Relaxed crystal structures

Cs3Rb3SeS2 (P-62m), relaxed in r2SCAN+rVV10:
{"group": "P-62m", "cell": {"a": 8.632, "c": 5.237}, "sites": [["Rb", "3f", 0.2607, 0, 0], ["Cs", "3g", 0.5756, 0, 0.5], ["S", "2c", "1/3", "2/3", 0], ["Se", "1b", 0, 0, 0.5]]}

CsRbS (P-62m), relaxed in r2SCAN+rVV10:
{"group": "P-62m", "cell": {"a": 8.563, "c": 5.133}, "sites": [["Rb", "3f", 0.2554, 0, 0], ["Cs", "3g", 0.5834, 0, 0.5], ["S", "2c", "1/3", "2/3", 0], ["S", "1b", 0, 0, 0.5]]}

CsRb3S2 (Pmc21), relaxed in r2SCAN+rVV10:
{"group": "Pmc2_1", "cell": {"a": 5.159, "b": 9.895, "c": 8.284}, "sites": [["S", "2a", 0, 0.862, 0.258], ["Rb", "2a", 0, 0.1738, 0.153], ["Cs", "2a", 0, 0.5693, 0.0291], ["S", "2b", 0.5, 0.6449, 0.7498], ["Rb", "2b", 0.5, 0.3241, 0.8523], ["Rb", "2b", 0.5, 0.9271, 0.9807]]}

Rb3AuS (P63/mmc), relaxed in r2SCAN+rVV10:
{"group": "P6_3/mmc", "cell": {"a": 5.629, "c": 12.932}, "sites": [["Rb", "2b", 0, 0, 0.25], ["Rb", "4f", "1/3", "2/3", 0.5663], ["Au", "2c", "1/3", "2/3", 0.25], ["S", "2a", 0, 0, 0]]}

CsRbS (P4/nmm), relaxed in r2SCAN+rVV10:
{"group": "P4/nmm", "origin": 2, "cell": {"a": 5.155, "c": 8.43}, "sites": [["Rb", "2a", 0.75, 0.25, 0], ["Cs", "2c", 0.25, 0.25, 0.6344], ["S", "2c", 0.25, 0.25, 0.2362]]}

Cs2S (Pnma), relaxed in r2SCAN+rVV10:
{"group": "Pnma", "cell": {"a": 8.416, "b": 5.356, "c": 10.377}, "sites": [["S", "4c", 0.2419, 0.25, 0.1104], ["Cs", "4c", 0.1495, 0.25, 0.4269], ["Cs", "4c", 0.0268, 0.25, 0.8231]]}

CsRb3S2 (P21/m), relaxed in r2SCAN+rVV10:
{"group": "P2_1/m", "cell": {"a": 8.312, "b": 5.141, "c": 9.893, "beta": 90.19}, "sites": [["S", "2e", 0.2607, 0.25, 0.1135], ["Rb", "2e", 0.1501, 0.25, 0.4263], ["Cs", "2e", 0.0255, 0.25, 0.8191], ["S", "2e", 0.7487, 0.25, 0.3934], ["Rb", "2e", 0.6495, 0.25, 0.0754], ["Rb", "2e", 0.5238, 0.25, 0.6747]]}

CsRb3S2 (P-4m2), relaxed in r2SCAN:
{"group": "P-4m2", "cell": {"a": 5.57, "c": 7.876}, "sites": [["Cs", "1a", 0, 0, 0], ["Rb", "1b", 0.5, 0.5, 0], ["Rb", "1c", 0.5, 0.5, 0.5], ["Rb", "1d", 0, 0, 0.5], ["S", "2g", 0, 0.5, 0.2577]]}
